Relaxed structures from a DFT study of these cases:
- tetrakis(dimethylamido)hafnium adsorbed on a full inhibitor layer of ethanethiol (bound by EtSH → C2H5S* + ½ H2; 6.1 per nm²) on bare Cu(111)
- the reaction [C2H5S]* + Hf(NMe2)4 → NMe2* + [C2H5S]Hf(NMe2)3 (Hf(NMe2)4 = tetrakis(dimethylamido)hafnium) at a full inhibitor layer of ethanethiol (bound by EtSH → C2H5S* + ½ H2; 6.1 per nm²) on bare Cu(111)
- tetrakis(dimethylamido)hafnium adsorbed on a full inhibitor layer of ethanethiol (bound by EtSH → C2H5S* + ½ H2; 6.1 per nm²), less one molecule per cell, on bare Cu(111)
- the reaction Hf(NMe2)4 → C8H23HfN4* + H* (by C-H scission; Hf(NMe2)4 = tetrakis(dimethylamido)hafnium) at a full inhibitor layer of ethanethiol (bound by EtSH → C2H5S* + ½ H2; 6.1 per nm²), less one molecule per cell, on bare Cu(111)
- the reaction [C2H5S]* + Hf(NMe2)4 → NMe2* + [C2H5S]Hf(NMe2)3 (Hf(NMe2)4 = tetrakis(dimethylamido)hafnium) at a full inhibitor layer of ethanethiol (bound by EtSH → C2H5S* + ½ H2; 6.1 per nm²), less one molecule per cell, on bare Cu(111)
- the reaction Hf(NMe2)4 → Hf(NMe2)3* + NMe2* (Hf(NMe2)4 = tetrakis(dimethylamido)hafnium) at a full inhibitor layer of ethanethiol (bound by EtSH → C2H5S* + ½ H2; 6.1 per nm²), less one molecule per cell, on bare Cu(111)

They can include metastable forms and reference structures, such as a clean host or a free molecule. Learned potentials proposed many of the starting structures, and made any amorphous part.

A slab (C16Cu108H40S8), relaxed in r2SCAN+rVV10 with the first 54 atoms held:
172
Lattice="13.0813 0 0 -6.5407 11.3288 0 0 0 25" pbc="T T F"
Cu 2.907 0 6
Cu 7.267 0 6
Cu 11.628 0 6
Cu 0.727 1.259 6
Cu 5.087 1.259 6
Cu 9.448 1.259 6
Cu -1.454 2.518 6
Cu 2.907 2.518 6
Cu 7.267 2.518 6
Cu 0.727 3.776 6
Cu 5.087 3.776 6
Cu 9.448 3.776 6
Cu -1.454 5.035 6
Cu 2.907 5.035 6
Cu 7.267 5.035 6
Cu -3.634 6.294 6
Cu 0.727 6.294 6
Cu 5.087 6.294 6
Cu -1.454 7.553 6
Cu 2.907 7.553 6
Cu 7.267 7.553 6
Cu -3.634 8.811 6
Cu 0.727 8.811 6
Cu 5.087 8.811 6
Cu -5.814 10.07 6
Cu -1.453 10.07 6
Cu 2.907 10.07 6
Cu 1.454 0 8.056
Cu 5.814 0 8.056
Cu 10.174 0 8.056
Cu -0.727 1.259 8.056
Cu 3.634 1.259 8.056
Cu 7.994 1.259 8.056
Cu 1.454 2.518 8.056
Cu 5.814 2.518 8.056
Cu 10.174 2.518 8.056
Cu -0.727 3.776 8.056
Cu 3.634 3.776 8.056
Cu 7.994 3.776 8.056
Cu -2.907 5.035 8.056
Cu 1.454 5.035 8.056
Cu 5.814 5.035 8.056
Cu -0.727 6.294 8.056
Cu 3.634 6.294 8.056
Cu 7.994 6.294 8.056
Cu -2.907 7.553 8.056
Cu 1.454 7.553 8.056
Cu 5.814 7.553 8.056
Cu -5.087 8.811 8.056
Cu -0.727 8.811 8.056
Cu 3.634 8.811 8.056
Cu -2.907 10.07 8.056
Cu 1.454 10.07 8.056
Cu 5.814 10.07 8.056
Cu 2.173 1.244 10.129
Cu 6.518 1.242 10.127
Cu 10.903 1.256 10.126
Cu -0.001 2.529 10.112
Cu 4.356 2.513 10.097
Cu 8.71 2.521 10.088
Cu 2.169 3.745 10.11
Cu 6.537 3.745 10.11
Cu 10.898 3.756 10.115
Cu 0.001 5.026 10.1
Cu 4.364 5.025 10.106
Cu 8.69 5.01 10.13
Cu -2.183 6.291 10.065
Cu 2.167 6.299 10.097
Cu 6.539 6.294 10.108
Cu 0.015 7.534 10.119
Cu 4.36 7.535 10.094
Cu 8.703 7.535 10.071
Cu -2.209 8.806 10.105
Cu 2.177 8.814 10.118
Cu 6.527 8.799 10.145
Cu -4.366 10.067 10.097
Cu -0.01 10.065 10.08
Cu 4.362 10.071 10.096
Cu -2.181 11.299 10.097
Cu 2.19 11.324 10.115
Cu 6.545 11.312 10.097
Cu 5.066 1.218 12.142
Cu 0.744 1.282 12.137
Cu 9.463 1.297 12.138
Cu 5.095 3.732 12.148
Cu 2.918 5.038 12.071
Cu -1.479 5.081 12.097
Cu 9.458 6.269 12.098
Cu -1.488 7.522 12.091
Cu 2.897 7.493 12.133
Cu -3.656 8.759 12.137
Cu 0.731 8.81 12.138
Cu 5.082 8.811 12.147
Cu -3.625 11.268 12.139
Cu 0.737 11.309 12.127
Cu 5.106 11.292 12.138
Cu 7.223 2.454 12.166
Cu -1.439 2.625 12.18
Cu 2.911 2.575 12.169
Cu 0.749 3.804 12.201
Cu 9.475 3.816 12.186
Cu 7.265 5.009 12.17
Cu 0.713 6.325 12.215
Cu 5.089 6.337 12.155
Cu 7.292 7.493 12.173
Cu -1.503 9.992 12.16
Cu -5.797 10.112 12.161
Cu 2.925 10.156 12.16
S 3.558 1.311 13.931
S 12.323 1.275 13.887
S 8.624 2.459 13.942
S 3.529 8.815 13.895
S -0.122 9.95 13.948
S 5.706 5.114 13.957
S 7.866 8.834 13.965
S 0.678 5.059 14.096
H 2.837 4.232 14.812
H 2.802 5.999 14.786
H -3.138 9.66 14.898
H 8.291 0.336 15.023
H 5.286 2.573 15.028
H -3.258 7.894 15.02
H -0.689 7.859 15.008
C 2.243 5.109 15.082
H 7.415 6.362 15.09
H 5.562 0.82 15.164
H 9.965 0.909 15.189
H 0.974 2.286 15.185
H 7.723 4.613 15.174
H 1.035 8.227 15.162
C -3.798 8.832 15.169
H 5.28 9.805 15.2
H 1.017 0.519 15.308
C 8.915 1.198 15.27
C 0.366 1.394 15.349
C 4.817 1.614 15.26
C 6.964 5.388 15.292
H 5.333 8.038 15.275
C 0.029 8.643 15.255
C 4.676 8.907 15.342
C -0.432 1.473 16.633
C 4.147 1.608 16.619
C 8.584 1.787 16.626
H -1.082 2.35 16.635
C 1.919 5.128 16.564
C 3.883 8.939 16.633
C -4.335 8.966 16.581
C -0.214 9.25 16.622
H 7.537 2.094 16.677
H 3.403 2.404 16.697
C 6.296 5.33 16.651
H 3.27 8.041 16.743
H -1.209 9.695 16.685
H 3.221 9.807 16.664
H -4.877 9.906 16.706
H 12.027 0.585 16.772
H 3.645 0.656 16.808
H 9.204 2.659 16.839
H 5.816 4.363 16.813
H 1.323 6.006 16.824
H 5.533 6.105 16.754
H 8.063 8.149 16.823
H 0.517 10.031 16.84
H 1.352 4.241 16.857
H 2.843 5.154 17.149
H -3.513 8.946 17.302
H 8.76 1.044 17.411
H 4.892 1.76 17.405
H 7.04 5.476 17.441
H -0.133 8.481 17.396
H 0.248 1.547 17.488
H 4.563 8.995 17.489

A slab (C16Cu108H40S8), relaxed in r2SCAN+rVV10 with the first 54 atoms held:
172
Lattice="13.0813 0 0 -6.5407 11.3288 0 0 0 25" pbc="T T F"
Cu 2.907 0 6
Cu 7.267 0 6
Cu 11.628 0 6
Cu 0.727 1.259 6
Cu 5.087 1.259 6
Cu 9.448 1.259 6
Cu -1.454 2.518 6
Cu 2.907 2.518 6
Cu 7.267 2.518 6
Cu 0.727 3.776 6
Cu 5.087 3.776 6
Cu 9.448 3.776 6
Cu -1.454 5.035 6
Cu 2.907 5.035 6
Cu 7.267 5.035 6
Cu -3.634 6.294 6
Cu 0.727 6.294 6
Cu 5.087 6.294 6
Cu -1.454 7.553 6
Cu 2.907 7.553 6
Cu 7.267 7.553 6
Cu -3.634 8.811 6
Cu 0.727 8.811 6
Cu 5.087 8.811 6
Cu -5.814 10.07 6
Cu -1.453 10.07 6
Cu 2.907 10.07 6
Cu 1.454 0 8.056
Cu 5.814 0 8.056
Cu 10.174 0 8.056
Cu -0.727 1.259 8.056
Cu 3.634 1.259 8.056
Cu 7.994 1.259 8.056
Cu 1.454 2.518 8.056
Cu 5.814 2.518 8.056
Cu 10.174 2.518 8.056
Cu -0.727 3.776 8.056
Cu 3.634 3.776 8.056
Cu 7.994 3.776 8.056
Cu -2.907 5.035 8.056
Cu 1.454 5.035 8.056
Cu 5.814 5.035 8.056
Cu -0.727 6.294 8.056
Cu 3.634 6.294 8.056
Cu 7.994 6.294 8.056
Cu -2.907 7.553 8.056
Cu 1.454 7.553 8.056
Cu 5.814 7.553 8.056
Cu -5.087 8.811 8.056
Cu -0.727 8.811 8.056
Cu 3.634 8.811 8.056
Cu -2.907 10.07 8.056
Cu 1.454 10.07 8.056
Cu 5.814 10.07 8.056
Cu 2.171 1.244 10.131
Cu 6.517 1.244 10.127
Cu 10.903 1.257 10.124
Cu 0 2.529 10.114
Cu 4.354 2.511 10.096
Cu 8.71 2.521 10.088
Cu 2.17 3.747 10.11
Cu 6.536 3.746 10.11
Cu 10.899 3.756 10.116
Cu 0.002 5.027 10.099
Cu 4.363 5.025 10.106
Cu 8.69 5.009 10.132
Cu -2.182 6.29 10.065
Cu 2.169 6.302 10.101
Cu 6.539 6.293 10.109
Cu 0.015 7.534 10.119
Cu 4.36 7.533 10.095
Cu 8.704 7.534 10.07
Cu -2.208 8.806 10.105
Cu 2.177 8.813 10.119
Cu 6.527 8.798 10.145
Cu -4.366 10.067 10.097
Cu -0.011 10.064 10.079
Cu 4.362 10.069 10.091
Cu -2.181 11.298 10.098
Cu 2.189 11.324 10.114
Cu 6.546 11.312 10.096
Cu 5.064 1.217 12.144
Cu 0.738 1.281 12.141
Cu 9.463 1.297 12.139
Cu 5.093 3.729 12.146
Cu 2.918 5.041 12.074
Cu -1.477 5.081 12.097
Cu 9.46 6.268 12.097
Cu -1.485 7.522 12.092
Cu 2.9 7.5 12.14
Cu -3.654 8.758 12.135
Cu 0.732 8.81 12.136
Cu 5.08 8.809 12.148
Cu -3.627 11.268 12.14
Cu 0.735 11.309 12.123
Cu 5.105 11.288 12.129
Cu 7.22 2.453 12.167
Cu -1.438 2.623 12.183
Cu 2.908 2.575 12.168
Cu 0.749 3.803 12.2
Cu 9.477 3.817 12.187
Cu 7.266 5.008 12.172
Cu 0.716 6.328 12.217
Cu 5.089 6.339 12.157
Cu 7.293 7.493 12.172
Cu -1.502 9.993 12.161
Cu -5.797 10.11 12.161
Cu 2.924 10.154 12.155
S 3.554 1.308 13.932
S 12.305 1.262 13.889
S 8.62 2.463 13.941
S 3.52 8.822 13.904
S -0.119 9.944 13.947
S 5.71 5.117 13.953
S 7.879 8.831 13.963
S 0.682 5.058 14.095
H 2.832 4.213 14.819
H 2.812 5.981 14.788
H -3.122 9.651 14.894
H 8.289 0.34 15.021
H -3.251 7.886 15.023
H -0.701 7.86 15.012
H 5.256 2.577 15.058
C 2.245 5.096 15.085
H 7.422 6.356 15.093
H 1.029 8.206 15.148
H 5.565 0.828 15.16
H 9.954 0.929 15.213
H 0.949 2.288 15.183
H 7.699 4.603 15.204
C -3.786 8.827 15.168
H 5.287 9.824 15.179
H 1.014 0.521 15.302
C 8.9 1.208 15.276
C 0.353 1.388 15.347
C 4.805 1.605 15.27
C 6.952 5.392 15.301
H 5.355 8.059 15.253
C 0.029 8.634 15.252
C 4.692 8.921 15.332
C -0.445 1.455 16.632
C 4.132 1.559 16.627
C 8.54 1.794 16.626
H -1.106 2.324 16.636
C 1.917 5.121 16.566
C 3.922 8.947 16.636
C -4.322 8.971 16.579
C -0.192 9.243 16.621
H 7.488 2.084 16.662
H 3.362 2.328 16.714
C 6.264 5.365 16.652
H 5.514 6.156 16.733
H -1.176 9.711 16.692
H 3.255 9.81 16.68
H -4.859 9.915 16.699
H 3.662 0.588 16.801
H 12.025 0.56 16.768
H 9.144 2.677 16.847
H 5.761 4.409 16.82
H 1.329 6.006 16.822
H 3.317 8.045 16.755
H 8.072 8.159 16.825
H 0.56 10.006 16.835
H 1.34 4.241 16.859
H 2.84 5.139 17.154
H -3.499 8.951 17.301
H 8.718 1.056 17.414
H 4.87 1.723 17.419
H 7 5.506 17.449
H -0.123 8.471 17.393
H 0.234 1.535 17.487
H 4.617 9.006 17.48

A slab (C24Cu108H64HfN4S8), relaxed in r2SCAN+rVV10 with the first 54 atoms held:
209
Lattice="13.0813 0 0 -6.5407 11.3288 0 0 0 30" pbc="T T F"
Cu 2.907 0 6
Cu 7.267 0 6
Cu 11.628 0 6
Cu 0.727 1.259 6
Cu 5.087 1.259 6
Cu 9.448 1.259 6
Cu -1.454 2.518 6
Cu 2.907 2.518 6
Cu 7.267 2.518 6
Cu 0.727 3.776 6
Cu 5.087 3.776 6
Cu 9.448 3.776 6
Cu -1.454 5.035 6
Cu 2.907 5.035 6
Cu 7.267 5.035 6
Cu -3.634 6.294 6
Cu 0.727 6.294 6
Cu 5.087 6.294 6
Cu -1.454 7.553 6
Cu 2.907 7.553 6
Cu 7.267 7.553 6
Cu -3.634 8.811 6
Cu 0.727 8.811 6
Cu 5.087 8.811 6
Cu -5.814 10.07 6
Cu -1.453 10.07 6
Cu 2.907 10.07 6
Cu 1.454 0 8.056
Cu 5.814 0 8.056
Cu 10.174 0 8.056
Cu -0.727 1.259 8.056
Cu 3.634 1.259 8.056
Cu 7.994 1.259 8.056
Cu 1.454 2.518 8.056
Cu 5.814 2.518 8.056
Cu 10.174 2.518 8.056
Cu -0.727 3.776 8.056
Cu 3.634 3.776 8.056
Cu 7.994 3.776 8.056
Cu -2.907 5.035 8.056
Cu 1.454 5.035 8.056
Cu 5.814 5.035 8.056
Cu -0.727 6.294 8.056
Cu 3.634 6.294 8.056
Cu 7.994 6.294 8.056
Cu -2.907 7.553 8.056
Cu 1.454 7.553 8.056
Cu 5.814 7.553 8.056
Cu -5.087 8.811 8.056
Cu -0.727 8.811 8.056
Cu 3.634 8.811 8.056
Cu -2.907 10.07 8.056
Cu 1.454 10.07 8.056
Cu 5.814 10.07 8.056
Cu 8.73 -0.001 10.115
Cu 2.166 1.246 10.125
Cu 6.519 1.242 10.125
Cu 10.903 1.249 10.134
Cu 0.002 2.526 10.112
Cu 4.358 2.515 10.089
Cu 8.713 2.524 10.107
Cu 6.549 3.748 10.129
Cu 10.889 3.749 10.12
Cu 2.163 3.759 10.095
Cu 0.003 5.03 10.086
Cu 4.366 5.023 10.101
Cu 8.692 5.011 10.092
Cu -2.196 6.287 10.064
Cu 2.168 6.31 10.099
Cu 6.542 6.28 10.103
Cu 0.016 7.538 10.11
Cu 4.362 7.531 10.096
Cu 8.711 7.53 10.084
Cu -2.215 8.811 10.111
Cu 2.18 8.818 10.117
Cu 6.525 8.809 10.143
Cu -4.373 10.061 10.115
Cu -0.014 10.066 10.081
Cu 4.365 10.074 10.098
Cu -2.186 11.296 10.098
Cu 6.552 11.304 10.119
Cu 5.058 1.215 12.128
Cu 2.893 2.608 12.117
Cu 5.106 3.726 12.148
Cu -1.462 5.067 12.063
Cu 2.921 5.054 12.056
Cu 9.448 6.265 12.133
Cu -1.484 7.515 12.068
Cu 2.907 7.498 12.142
Cu 7.262 7.532 12.123
Cu 0.729 8.811 12.13
Cu 2.936 10.153 12.146
Cu -3.644 11.269 12.133
Cu 0.735 11.304 12.127
Cu 0.719 1.277 12.153
Cu 9.475 1.299 12.159
Cu 7.223 2.436 12.186
Cu -1.433 2.612 12.178
Cu 0.744 3.808 12.196
Cu 9.463 3.809 12.215
Cu 7.268 5.017 12.209
Cu 0.713 6.326 12.209
Cu 5.108 6.325 12.159
Cu -3.652 8.744 12.176
Cu 5.073 8.802 12.154
Cu -1.498 9.997 12.166
Cu -5.8 10.063 12.234
Cu 5.125 11.282 12.158
H 8.75 5.115 13.128
S 3.516 1.369 13.872
S 3.447 8.804 13.919
S 12.214 1.229 13.958
S 8.562 2.238 14.034
S 5.537 5.038 13.986
S -0.125 9.921 13.973
S 0.634 5.057 14.102
S -4.988 8.903 14.105
H -2.263 5.925 14.444
H 2.804 4.281 14.831
H 2.729 6.046 14.802
H -3.423 10.547 14.909
H 1.931 11.32 14.939
H 1.134 0.413 15.026
H 5.415 2.3 15.005
H -2.086 3.735 15.009
H 7.64 4.438 15.039
H -0.749 7.802 14.952
H 0.994 8.062 15.017
H -2.726 8.943 14.99
C 2.188 5.143 15.096
H 5.404 9.557 15.099
H 5.206 7.801 15.213
C 0.026 8.535 15.192
C -3.627 9.519 15.21
H 5.276 0.551 15.261
C 8.84 0.943 15.325
C 0.408 1.179 15.297
C 4.724 1.495 15.263
H 0.909 2.15 15.273
C 6.826 5.113 15.311
C -2.848 6.092 15.349
H 7.203 6.141 15.314
C 4.685 8.759 15.289
H 9.927 0.876 15.426
H -3.415 7.013 15.434
C -2.142 3.968 16.075
N -2.895 5.207 16.298
H -1.118 4.077 16.447
H 7.076 1.306 16.52
C -0.227 0.892 16.644
C 8.162 1.318 16.627
C 3.998 1.738 16.572
H 3.488 2.704 16.568
H 10.444 3.145 16.587
H 5.876 3.663 16.594
C 6.194 4.704 16.626
C 1.858 5.162 16.575
C 3.965 8.929 16.614
C -0.093 9.056 16.609
H 3.402 9.866 16.627
C -4.014 9.441 16.671
H 5.836 11.238 16.653
H 3.25 0.963 16.755
H 1.216 6.012 16.817
H 3.262 8.111 16.789
H -1.037 9.585 16.763
H 0.722 9.745 16.841
H 12.094 1.632 16.897
H 1.339 4.247 16.878
H 5.323 5.322 16.86
H -4.96 9.954 16.855
H 8.452 2.317 16.967
H -4.132 8.408 17.013
H 2.775 5.243 17.17
H 6.841 7.454 17.171
H -0.053 8.222 17.318
H -3.243 9.905 17.296
H 8.43 0.6 17.412
H 0.538 0.909 17.429
H 4.705 1.729 17.409
H 4.68 8.952 17.442
H 6.905 4.804 17.455
Hf 9.495 5.63 18.321
C 6.804 7.476 18.261
H -0.618 5.017 18.615
H 5.84 7.055 18.577
H 6.825 8.53 18.572
N 7.904 6.743 18.839
H 10.119 1.891 18.906
H -1.797 3.216 18.928
H 0.12 6.591 18.883
N -1.976 6.548 19.128
N 9.272 3.807 19.169
C -0.674 5.918 19.232
H 7.733 2.372 19.337
C 10.352 2.859 19.37
H -1.239 8.499 19.428
H 7.231 4.039 19.637
H -2.971 8.303 19.716
C 8.045 3.327 19.781
C -2.001 7.817 19.83
H -0.436 5.635 20.268
C 7.856 6.758 20.295
H 10.537 2.681 20.439
H 8.689 6.182 20.727
H 6.926 6.31 20.672
H 7.931 7.779 20.694
H 8.174 3.164 20.861
H -1.798 7.693 20.904

A slab (C24Cu108H64HfN4S8), relaxed in r2SCAN+rVV10 with the first 54 atoms held:
209
Lattice="13.0813 0 0 -6.5407 11.3288 0 0 0 30" pbc="T T F"
Cu 2.907 0 6
Cu 7.267 0 6
Cu 11.628 0 6
Cu 0.727 1.259 6
Cu 5.087 1.259 6
Cu 9.448 1.259 6
Cu -1.454 2.518 6
Cu 2.907 2.518 6
Cu 7.267 2.518 6
Cu 0.727 3.776 6
Cu 5.087 3.776 6
Cu 9.448 3.776 6
Cu -1.454 5.035 6
Cu 2.907 5.035 6
Cu 7.267 5.035 6
Cu -3.634 6.294 6
Cu 0.727 6.294 6
Cu 5.087 6.294 6
Cu -1.454 7.553 6
Cu 2.907 7.553 6
Cu 7.267 7.553 6
Cu -3.634 8.811 6
Cu 0.727 8.811 6
Cu 5.087 8.811 6
Cu -5.814 10.07 6
Cu -1.453 10.07 6
Cu 2.907 10.07 6
Cu 1.454 0 8.056
Cu 5.814 0 8.056
Cu 10.174 0 8.056
Cu -0.727 1.259 8.056
Cu 3.634 1.259 8.056
Cu 7.994 1.259 8.056
Cu 1.454 2.518 8.056
Cu 5.814 2.518 8.056
Cu 10.174 2.518 8.056
Cu -0.727 3.776 8.056
Cu 3.634 3.776 8.056
Cu 7.994 3.776 8.056
Cu -2.907 5.035 8.056
Cu 1.454 5.035 8.056
Cu 5.814 5.035 8.056
Cu -0.727 6.294 8.056
Cu 3.634 6.294 8.056
Cu 7.994 6.294 8.056
Cu -2.907 7.553 8.056
Cu 1.454 7.553 8.056
Cu 5.814 7.553 8.056
Cu -5.087 8.811 8.056
Cu -0.727 8.811 8.056
Cu 3.634 8.811 8.056
Cu -2.907 10.07 8.056
Cu 1.454 10.07 8.056
Cu 5.814 10.07 8.056
Cu -2.174 6.302 10.049
Cu 8.727 0.011 10.088
Cu 2.163 1.237 10.133
Cu 6.511 1.26 10.111
Cu 10.888 1.255 10.134
Cu 0.006 2.526 10.111
Cu 4.34 2.503 10.084
Cu 8.715 2.53 10.118
Cu 2.171 3.751 10.108
Cu 6.533 3.758 10.129
Cu 10.906 3.752 10.095
Cu -0.007 5.029 10.116
Cu 4.357 5.025 10.084
Cu 8.703 5.018 10.103
Cu 2.178 6.311 10.109
Cu 6.54 6.292 10.119
Cu 0.023 7.531 10.115
Cu 4.36 7.527 10.119
Cu 8.716 7.53 10.109
Cu -2.203 8.817 10.119
Cu 2.164 8.803 10.112
Cu 6.517 8.786 10.104
Cu -4.352 10.061 10.093
Cu -0.007 10.053 10.091
Cu 4.374 10.065 10.094
Cu -2.176 11.296 10.108
Cu 6.532 11.317 10.081
Cu 7.273 0.001 12.071
Cu 5.058 1.233 12.14
Cu -1.42 2.582 12.148
Cu 5.005 3.717 12.11
Cu 2.896 5.044 12.066
Cu -1.465 5.072 12.113
Cu -3.59 6.279 12.115
Cu -1.441 7.545 12.065
Cu -5.805 10.06 12.067
Cu 2.903 10.114 12.073
Cu 0.702 1.237 12.151
Cu 9.436 1.276 12.189
Cu 2.861 2.542 12.167
Cu 7.207 2.477 12.179
Cu 0.737 3.789 12.201
Cu 9.493 3.792 12.19
Cu 7.334 5.037 12.155
Cu 0.735 6.315 12.209
Cu 5.076 6.269 12.157
Cu 7.252 7.544 12.168
Cu 2.892 7.561 12.181
Cu -3.609 8.798 12.183
Cu 0.753 8.802 12.189
Cu 5.098 8.83 12.164
Cu -1.447 10.058 12.204
Cu -3.644 11.26 12.158
Cu 5.098 11.275 12.162
H -2.85 5.101 13.11
S 5.859 4.969 13.868
S 3.53 1.265 13.952
S 12.061 1.293 13.965
S 8.535 2.412 14.027
S 4.067 8.141 14.031
S 8.341 8.188 14.04
S 0.758 5.05 14.116
S -0.269 9.496 14.076
H -1.783 7.639 14.484
H 2.57 9.98 14.478
H 6.753 9.93 14.637
H 2.894 4.097 14.752
H 2.893 5.868 14.872
H 5.429 2.292 15.027
H -1.825 3.927 14.999
H 7.962 0.324 15.1
H 5.497 0.517 15.12
H 1.123 0.901 15.051
C 2.324 4.963 15.099
C -1.127 8.241 15.12
C 3.272 9.411 15.089
C -5.406 9.552 15.088
H -4.657 10.346 15.063
C 4.852 1.39 15.246
H 0.572 2.56 15.212
H 9.679 0.749 15.296
C 8.658 1.127 15.35
C 0.255 1.516 15.277
H 9.065 4.686 15.351
H -3.472 6.378 15.397
H 4.064 10.086 15.421
C 5.948 5.764 15.529
H 6.836 6.399 15.491
H -0.362 7.575 15.529
H 5.075 6.413 15.612
H -2.664 9.611 15.734
H 1.797 8.057 15.867
C -1.575 4.315 15.986
C 9.448 5.48 16
C 2.551 8.751 16.246
C -1.922 8.955 16.193
H -0.639 4.018 16.443
H 6.879 4.092 16.537
H 6.562 8.395 16.538
C 7.439 9.045 16.5
H 12.417 0.119 16.643
C -0.359 1.166 16.617
C 4.21 1.426 16.62
H 5.119 4.095 16.621
C 6.003 4.733 16.635
C 2.023 4.867 16.583
C 8.363 1.701 16.722
H 3.535 2.28 16.719
N -2.387 5.074 16.655
H 3.63 0.518 16.805
H 11.828 1.765 16.802
H 7.327 2.033 16.799
H 1.594 3.896 16.847
H 8.697 5.722 16.755
H -2.457 8.238 16.83
H -4.777 8.476 16.847
H -1.273 9.57 16.825
H 9.014 2.553 16.947
H 1.317 5.642 16.89
H 3.245 8.191 16.881
H 2.043 9.502 16.861
H 2.943 4.994 17.165
H 7.283 9.876 17.194
H 0.356 1.335 17.432
H 4.977 1.504 17.399
H 8.53 0.934 17.487
H 6.042 5.232 17.611
H 1.067 7.257 18.243
H -0.609 7.784 18.166
H 7.623 7.285 18.611
H -1.079 3.101 18.744
Hf -2.215 5.564 18.776
C 0.135 7.309 18.817
H 10.659 1.971 18.912
H 8.108 5.63 18.985
H -3.787 9.134 18.988
N -0.311 5.99 19.242
C 8.23 6.677 19.294
N -3.45 7.07 19.27
C 11.197 2.782 19.419
H 1.611 5.146 19.444
N 10.318 3.893 19.743
H 0.304 7.977 19.674
C -3.263 8.449 19.667
H -2.205 8.712 19.659
C 0.693 5.303 20.025
H 8.593 2.744 20.138
H 11.677 2.369 20.317
H 7.804 6.767 20.303
H 0.325 4.33 20.353
C 9.237 3.496 20.616
H -3.649 8.625 20.681
H 8.622 4.354 20.884
H 0.961 5.881 20.92
H 9.624 3.056 21.545
